Relaxed point defects in HfSi2O6 (C2/c)

Each is one defect in a periodic cell, named by the atoms that it adds and removes. Nearby atoms may have rearranged, and its site needn't be the most stable one. Unless it was free, the lattice is the bulk crystal's, which may come from another functional.

Al in place of one Si atom (AlHf8O48Si15, charge +1), loosely relaxed in r2SCAN:
72
Lattice="-9.8494 0 0.0063 -1.7747 9.1369 5.0689 1.7747 9.1369 -5.0689" pbc="T T T"
O -4.691 9.085 -4.853
O -7.17 8.444 -4.35
Si -1.631 8.351 -3.786
Hf 1.239 10.057 -3.788
Si -5.627 8.363 -3.739
O -5.078 6.851 -3.553
O -0.275 11.311 -3.616
O -0.096 8.458 -3.185
O -2.567 9.145 -2.728
O -0.622 4.526 -2.331
O -5.583 9.142 -2.328
O -0.592 13.592 -2.328
O -3.1 14.243 -1.912
O -8.061 9.763 -1.794
O -3.06 5.098 -1.687
Si -7.366 5.444 -1.466
O -7.788 6.996 -1.519
O -3.009 11.425 -1.484
Si -2.495 9.899 -1.304
Si -1.551 14.377 -1.279
Hf -4.521 3.46 -1.237
Si -1.485 5.226 -1.156
Hf -9.398 8.075 -1.208
Si -6.506 9.927 -1.248
Hf -4.465 12.678 -1.156
Si -7.217 14.555 -1.202
O -1.028 15.89 -1.157
O -5.972 11.452 -1.137
O -6.071 2.287 -0.953
O -0.957 6.731 -0.95
O -5.888 5.168 -0.72
O -0.958 9.722 -0.704
O -8.448 4.682 -0.573
O -5.723 14.412 -0.596
O -8.168 13.583 -0.348
O -3.453 9.197 -0.199
O -6.428 9.281 0.228
O -1.553 13.68 0.176
O -1.386 4.406 0.268
O -3.999 3.972 0.718
Al -8.61 3.761 0.795
O -8.882 8.573 0.75
O -4.005 13.053 0.775
O -8.956 2.149 0.98
O -3.831 6.895 0.996
O -8.851 11.501 1.115
Hf -5.334 5.734 1.21
Si -3.379 8.434 1.215
Si -8.245 12.983 1.169
O -3.869 15.955 1.21
Si -2.47 3.713 1.31
Si -7.325 8.51 1.329
Hf -10.288 10.179 1.282
Si -2.435 12.932 1.314
Hf -5.346 14.738 1.433
O -6.761 7.007 1.476
O -1.941 11.416 1.455
O -1.844 8.558 1.817
O -6.727 13.064 1.843
O -7.218 4.272 1.999
O -9.125 13.95 2.115
O -8.621 4.829 2.269
O -4.365 9.083 2.323
O -7.312 9.244 2.767
O -9.826 9.714 3.268
O -9.681 6.809 3.565
O -4.859 11.296 3.668
Hf -1.365 8.072 3.789
Si -4.331 9.776 3.781
Si -8.297 9.887 3.889
O -2.78 9.622 4.349
O -5.236 8.997 4.876

Al in place of one Si atom (AlHf8O48Si15, atomic moments summing to 0.9 μB), loosely relaxed in r2SCAN:
72
Lattice="-9.8494 0 0.0063 -1.7747 9.1369 5.0689 1.7747 9.1369 -5.0689" pbc="T T T"
O -4.669 9.143 -4.856
O -7.144 8.504 -4.351
Si -5.596 8.385 -3.758
Si -1.624 8.384 -3.828
Hf 1.285 10.138 -3.804
O -5.069 6.871 -3.605
O -0.173 11.428 -3.61
O -0.081 8.508 -3.233
O -2.553 9.139 -2.735
O -0.611 4.537 -2.333
O -5.556 9.118 -2.322
O -0.608 13.68 -2.32
O -3.08 5.143 -1.812
O -8.034 9.74 -1.817
O -3.073 14.329 -1.798
O -7.868 6.904 -1.474
O -2.998 11.393 -1.446
Hf -4.48 3.523 -1.253
Si -7.381 5.374 -1.345
Hf 0.43 8.103 -1.255
Si -2.503 9.873 -1.297
Hf -4.474 12.678 -1.298
Si -7.417 14.451 -1.279
Si -1.531 5.28 -1.227
Si -6.482 9.895 -1.239
Si -1.532 14.438 -1.223
O -5.979 2.27 -1.059
O -1.008 6.796 -1.067
O -5.974 11.416 -1.122
O -1.006 15.951 -1.071
O -5.854 5.183 -0.727
O -0.953 9.721 -0.712
O -5.873 14.299 -0.702
O -8.391 4.639 -0.329
O -3.432 9.117 -0.204
O -8.359 13.703 -0.195
O -1.482 4.547 0.211
O -6.433 9.197 0.216
O -1.485 13.703 0.213
O -3.97 3.978 0.711
O -8.902 8.554 0.724
O -3.98 13.118 0.707
O -8.837 2.202 1.027
O -3.856 6.858 1.088
O -8.83 11.459 1.102
O -3.898 16.003 1.09
Al -8.287 3.824 1.186
Si -3.38 8.381 1.232
Si -8.297 12.967 1.237
Si -2.431 3.819 1.309
Hf -5.372 5.606 1.283
Si -7.349 8.425 1.307
Hf -0.456 10.181 1.269
Si -2.441 12.958 1.292
Hf -5.364 14.729 1.278
O -6.83 6.91 1.445
O -1.94 11.435 1.445
O -6.659 4.024 1.842
O -1.835 8.55 1.824
O -6.756 13.097 1.829
O -4.327 9.122 2.325
O -9.221 13.781 2.288
O -9.314 4.58 2.366
O -7.315 9.147 2.752
O -9.799 9.736 3.255
O -9.675 6.84 3.62
O -4.793 11.374 3.615
Hf -1.335 8.098 3.801
Si -8.256 9.885 3.849
Si -4.287 9.854 3.761
O -2.739 9.707 4.347
O -5.211 9.111 4.869

Al in place of one Si atom (AlHf16O96Si31, charge -1), relaxed in r2SCAN:
144
Lattice="11.6241 0 -5.0752 8.0747 -9.1369 5.0626 -8.0747 -9.1369 -5.0626" pbc="T T T"
O 4.484 -9.79 -9.426
Hf 3.115 -8.099 -8.884
O 1.697 -9.764 -8.307
O -0.777 -9.122 -7.812
O 6.084 -9.169 -7.399
O 8.555 -13.115 -6.898
O 3.6 -8.56 -6.889
O 8.546 -3.946 -6.888
O 3.704 -11.446 -6.524
O 8.626 -6.862 -6.524
Si 4.223 -12.961 -6.386
Si -0.724 -8.388 -6.376
Si 9.132 -8.377 -6.376
Hf 7.124 -5.585 -6.386
Hf 7.161 -14.745 -6.339
Hf 2.218 -10.178 -6.347
Si 5.149 -8.397 -6.319
O 5.667 -6.885 -6.169
O 0.738 -11.452 -6.147
O 5.767 -13.103 -5.794
O 0.821 -8.543 -5.787
O 5.732 -3.979 -5.768
O 3.29 -13.735 -5.315
O -1.658 -9.133 -5.275
O 8.202 -9.136 -5.281
O 3.243 -4.529 -5.229
O 10.136 -13.703 -4.876
O -4.657 -9.138 -4.863
O 5.203 -9.121 -4.872
O 10.144 -4.558 -4.875
O 7.659 -14.285 -4.37
O 2.721 -9.721 -4.364
O 12.578 -9.712 -4.375
O 7.65 -5.142 -4.374
O 12.673 -16.108 -4.067
O -2.109 -11.38 -3.985
O 7.744 -11.386 -3.997
O 2.813 -6.819 -3.988
O 12.668 -6.821 -3.994
O 7.719 -2.256 -3.994
Al 13.137 -14.453 -3.905
Si 3.332 -14.432 -3.861
Si 9.208 -14.446 -3.773
Hf 6.265 -12.659 -3.812
Si -5.595 -9.884 -3.768
Si -1.607 -9.858 -3.834
Si 4.268 -9.867 -3.778
Si 8.25 -9.866 -3.843
Hf 1.332 -8.087 -3.814
Hf 11.179 -8.087 -3.817
Si -0.657 -5.294 -3.778
Si 3.312 -5.297 -3.824
Si 9.189 -5.298 -3.793
Si 13.182 -5.304 -3.845
Hf 6.249 -3.533 -3.819
Si 8.236 -0.742 -3.839
O 9.684 -15.971 -3.627
O -5.061 -11.399 -3.612
O 4.787 -11.385 -3.63
O -0.144 -6.815 -3.632
O 9.703 -6.818 -3.631
O 4.782 -2.244 -3.608
O 4.88 -14.299 -3.271
O 9.796 -9.719 -3.254
O -0.061 -9.711 -3.249
O 4.859 -5.156 -3.24
O 2.414 -13.623 -2.813
O 12.247 -4.547 -2.762
O 12.153 -13.722 -2.693
O -2.542 -9.114 -2.738
O 7.312 -9.126 -2.745
O 2.376 -4.571 -2.719
O -0.604 -13.71 -2.351
O 9.234 -13.71 -2.339
O 4.316 -9.134 -2.34
O 14.166 -9.122 -2.344
O -0.603 -4.579 -2.333
O 9.247 -4.573 -2.349
O 6.762 -13.105 -1.837
O 1.833 -8.517 -1.833
O 11.685 -8.531 -1.834
O 6.763 -3.983 -1.833
O 6.841 -16.006 -1.463
O 1.985 -11.368 -1.53
O 6.846 -6.886 -1.454
O 16.694 -6.895 -1.472
O 1.939 -2.305 -1.459
Si 2.435 -12.919 -1.354
O 11.779 -11.427 -1.423
Hf 5.356 -14.728 -1.276
Si 12.251 -12.975 -1.31
Hf 0.466 -10.174 -1.279
Hf 10.302 -10.174 -1.273
Si 7.356 -8.405 -1.301
Si 17.204 -8.417 -1.319
Hf 5.376 -5.604 -1.275
Si 2.44 -3.823 -1.295
Si 8.31 -3.834 -1.252
Si 3.374 -17.529 -1.231
Si -1.516 -12.972 -1.235
Si 8.306 -12.959 -1.245
Si 3.379 -8.384 -1.248
Si 13.229 -8.384 -1.244
Si -1.54 -3.827 -1.24
O 3.89 -16.012 -1.085
O -1.009 -11.45 -1.091
O 8.814 -11.438 -1.099
O 3.89 -6.866 -1.094
O 13.741 -6.865 -1.09
O -1.018 -2.314 -1.085
O 3.992 -13.087 -0.753
O -0.945 -8.535 -0.716
O 8.901 -8.542 -0.715
O 3.986 -3.972 -0.709
O 1.461 -13.631 -0.332
O 6.42 -9.157 -0.212
O 16.264 -9.152 -0.218
O 1.504 -4.57 -0.204
O 8.358 -13.683 0.195
O 3.428 -9.098 0.197
O 13.276 -9.113 0.195
O 8.36 -4.572 0.182
O 5.88 -14.29 0.69
O 10.799 -9.715 0.705
O 5.877 -5.156 0.7
O 5.972 -11.413 1.08
O 10.881 -6.813 1.077
Si 6.469 -9.897 1.227
Hf 4.448 -12.683 1.257
Si 2.5 -9.853 1.292
Si 12.345 -9.865 1.294
Hf 9.406 -8.092 1.262
Si 7.424 -5.307 1.282
Hf 4.495 -3.523 1.267
O 3.011 -11.364 1.441
O 7.922 -6.828 1.439
O 3.174 -14.255 1.831
O 8.016 -9.727 1.812
O 3.103 -5.16 1.82
O 5.526 -9.141 2.315
O 12.388 -9.132 2.731
O 9.909 -8.545 3.233
Hf 8.522 -10.177 3.795
O 7.122 -8.568 4.334
